Relaxed structures from a DFT study of BH3 adsorbed on Ru(0001), with a full layer of H in fcc hollows

They can include metastable forms and reference structures, such as a clean host or a free molecule. Learned potentials proposed many of the starting structures, and made any amorphous part.

A slab (BH19Ru64), relaxed in rev-vdW-DF2 with the first 32 atoms held:
84
Lattice="10.8452 0 0 -5.4226 9.3922 0 0 0 24.1272" pbc="T T F"
Ru 0 1.565 5.027
Ru 2.711 1.565 5.027
Ru 5.423 1.565 5.027
Ru 8.134 1.565 5.027
Ru -1.356 3.914 5.027
Ru 1.356 3.914 5.027
Ru 4.066 3.914 5.027
Ru 6.779 3.914 5.027
Ru -2.711 6.262 5.027
Ru 0 6.262 5.027
Ru 2.711 6.262 5.027
Ru 5.423 6.262 5.027
Ru -4.066 8.609 5.027
Ru -1.356 8.609 5.027
Ru 1.356 8.609 5.027
Ru 4.066 8.609 5.027
Ru 1.356 0.783 7.164
Ru 4.066 0.783 7.164
Ru 6.779 0.783 7.164
Ru 9.49 0.783 7.164
Ru 0 3.131 7.164
Ru 2.711 3.131 7.164
Ru 5.423 3.131 7.164
Ru 8.134 3.131 7.164
Ru -1.356 5.479 7.164
Ru 1.356 5.479 7.164
Ru 4.066 5.479 7.164
Ru 6.779 5.479 7.164
Ru -2.711 7.827 7.164
Ru 0 7.827 7.164
Ru 2.711 7.827 7.164
Ru 5.423 7.827 7.164
Ru 0.005 1.562 9.289
Ru 2.716 1.563 9.289
Ru 5.421 1.563 9.276
Ru 8.145 1.566 9.276
Ru -1.355 3.913 9.286
Ru 1.361 3.911 9.289
Ru 4.07 3.914 9.287
Ru 6.783 3.908 9.27
Ru -2.704 6.261 9.27
Ru 0.005 6.252 9.276
Ru 2.715 6.253 9.277
Ru 5.421 6.262 9.273
Ru -4.065 8.607 9.287
Ru -1.355 8.612 9.276
Ru 1.359 8.608 9.276
Ru 4.076 8.611 9.277
Ru 4.101 0.763 11.382
Ru 6.781 0.784 11.386
Ru 9.458 0.759 11.387
Ru 5.454 3.128 11.383
Ru 8.114 3.129 11.388
Ru -1.364 5.497 11.388
Ru 1.361 5.518 11.387
Ru 4.082 5.502 11.389
Ru 6.782 5.477 11.378
Ru -2.693 7.802 11.384
Ru 0 7.824 11.385
Ru 2.723 7.821 11.39
Ru 5.41 7.803 11.389
Ru 1.36 0.8 11.472
Ru 0.024 3.117 11.471
Ru 2.699 3.119 11.472
H 4.137 2.34 12.394
H 9.426 2.338 12.393
H -2.703 4.691 12.436
H 5.424 4.687 12.431
H -0.023 4.757 12.393
H 2.735 4.758 12.396
H -4.059 7.048 12.431
H 1.36 7.051 12.442
H -2.669 9.336 12.394
H 5.381 9.341 12.396
H 0.014 9.385 12.44
H 2.708 9.385 12.442
H 6.784 2.347 12.45
H -1.351 7.04 12.45
H 4.078 7.038 12.459
H 1.36 1.026 13.196
B 1.359 2.346 13.199
H 0.217 3.006 13.195
H 2.503 3.006 13.196
H 1.362 2.345 14.422

A slab (BH19Ru64), relaxed in vdW-DF2 with the first 32 atoms held:
84
Lattice="11.1785 0 0 -5.5893 9.6809 0 0 0 24.8688" pbc="T T F"
Ru 0 1.613 5.181
Ru 2.795 1.613 5.181
Ru 5.589 1.613 5.181
Ru 8.384 1.613 5.181
Ru -1.398 4.034 5.181
Ru 1.398 4.034 5.181
Ru 4.191 4.034 5.181
Ru 6.987 4.034 5.181
Ru -2.795 6.455 5.181
Ru 0 6.455 5.181
Ru 2.795 6.455 5.181
Ru 5.589 6.455 5.181
Ru -4.191 8.874 5.181
Ru -1.398 8.874 5.181
Ru 1.398 8.874 5.181
Ru 4.191 8.874 5.181
Ru 1.398 0.807 7.384
Ru 4.191 0.807 7.384
Ru 6.987 0.807 7.384
Ru 9.782 0.807 7.384
Ru 0 3.227 7.384
Ru 2.795 3.227 7.384
Ru 5.589 3.227 7.384
Ru 8.384 3.227 7.384
Ru -1.398 5.647 7.384
Ru 1.398 5.647 7.384
Ru 4.191 5.647 7.384
Ru 6.987 5.647 7.384
Ru -2.795 8.068 7.384
Ru 0 8.068 7.384
Ru 2.795 8.068 7.384
Ru 5.589 8.068 7.384
Ru 0.007 1.611 9.574
Ru 2.799 1.611 9.574
Ru 5.59 1.611 9.56
Ru 8.394 1.613 9.559
Ru -1.39 4.029 9.587
Ru 1.404 4.029 9.574
Ru 4.189 4.03 9.588
Ru 6.992 4.028 9.55
Ru 0.005 6.446 9.558
Ru 2.799 6.447 9.561
Ru -2.787 6.452 9.55
Ru 5.589 6.454 9.553
Ru -4.19 8.879 9.588
Ru -1.395 8.876 9.56
Ru 1.401 8.872 9.562
Ru 4.201 8.874 9.561
Ru 4.229 0.785 11.725
Ru 6.989 0.812 11.739
Ru 9.749 0.783 11.729
Ru 5.629 3.222 11.735
Ru 8.356 3.225 11.738
Ru 6.989 5.646 11.726
Ru -1.409 5.673 11.738
Ru 1.402 5.688 11.729
Ru 4.209 5.676 11.74
Ru -2.77 8.036 11.735
Ru 5.572 8.039 11.74
Ru -0.003 8.063 11.739
Ru 2.809 8.059 11.742
Ru 1.399 0.833 11.813
Ru 0.034 3.208 11.812
Ru 2.773 3.212 11.814
H 4.266 2.418 12.702
H 9.71 2.417 12.703
H -0.033 4.904 12.703
H 2.823 4.91 12.708
H -2.755 9.618 12.703
H 5.543 9.621 12.708
H 6.991 2.413 12.793
H -2.786 4.836 12.761
H 5.584 4.831 12.756
H -4.186 7.27 12.756
H -1.388 7.261 12.793
H 1.401 7.272 12.768
H 4.195 7.259 12.799
H 0.014 9.673 12.768
H 2.787 9.673 12.768
H 1.401 1.171 13.606
H 0.322 3.042 13.605
H 2.481 3.042 13.606
B 1.401 2.418 13.812
H 1.402 2.418 15.014

A slab (BH19Ru64), relaxed in RPBE with the first 32 atoms held:
84
Lattice="10.939 0 0 -5.4695 9.4735 0 0 0 24.336" pbc="T T F"
Ru 0 1.579 5.07
Ru 2.735 1.579 5.07
Ru 5.47 1.579 5.07
Ru 8.204 1.579 5.07
Ru -1.368 3.947 5.07
Ru 1.368 3.947 5.07
Ru 4.102 3.947 5.07
Ru 6.837 3.947 5.07
Ru -2.735 6.316 5.07
Ru 0 6.316 5.07
Ru 2.735 6.316 5.07
Ru 5.469 6.316 5.07
Ru -4.102 8.684 5.07
Ru -1.368 8.684 5.07
Ru 1.368 8.684 5.07
Ru 4.102 8.684 5.07
Ru 1.368 0.79 7.226
Ru 4.102 0.79 7.226
Ru 6.837 0.79 7.226
Ru 9.572 0.79 7.226
Ru 0 3.158 7.226
Ru 2.735 3.158 7.226
Ru 5.469 3.158 7.226
Ru 8.204 3.158 7.226
Ru -1.368 5.526 7.226
Ru 1.368 5.526 7.226
Ru 4.102 5.526 7.226
Ru 6.837 5.526 7.226
Ru -2.735 7.895 7.226
Ru 0 7.895 7.226
Ru 2.735 7.895 7.226
Ru 5.47 7.895 7.226
Ru 6.841 3.941 9.347
Ru -2.727 6.316 9.348
Ru 5.467 6.317 9.35
Ru 0.006 1.577 9.367
Ru 2.739 1.577 9.366
Ru 5.467 1.577 9.355
Ru 8.216 1.579 9.354
Ru -1.366 3.947 9.363
Ru 1.372 3.944 9.367
Ru 4.104 3.948 9.365
Ru 0.006 6.306 9.354
Ru 2.737 6.307 9.356
Ru -4.101 8.682 9.365
Ru -1.367 8.688 9.355
Ru 1.37 8.683 9.354
Ru 4.111 8.687 9.356
Ru 4.138 0.769 11.477
Ru 6.84 0.793 11.484
Ru 9.537 0.765 11.481
Ru 5.504 3.155 11.479
Ru 8.18 3.157 11.483
Ru -1.378 5.548 11.483
Ru 6.839 5.525 11.475
Ru 1.372 5.569 11.481
Ru 4.118 5.552 11.485
Ru -2.715 7.867 11.479
Ru -0.001 7.891 11.484
Ru 2.747 7.888 11.489
Ru 5.455 7.868 11.485
Ru 1.371 0.808 11.585
Ru 0.024 3.144 11.585
Ru 2.721 3.146 11.586
H 4.161 2.373 12.472
H 6.842 2.366 12.532
H 9.518 2.373 12.47
H -2.731 4.735 12.512
H 5.473 4.731 12.509
H -0.03 4.782 12.47
H 2.762 4.784 12.473
H -4.095 7.106 12.51
H -1.363 7.102 12.532
H 1.371 7.114 12.523
H 4.11 7.101 12.541
H -2.709 9.421 12.472
H 5.443 9.426 12.473
H 0.013 9.466 12.521
H 2.729 9.466 12.523
H 1.371 1.037 13.303
B 1.371 2.366 13.302
H 0.221 3.031 13.303
H 2.523 3.031 13.303
H 1.374 2.365 14.526
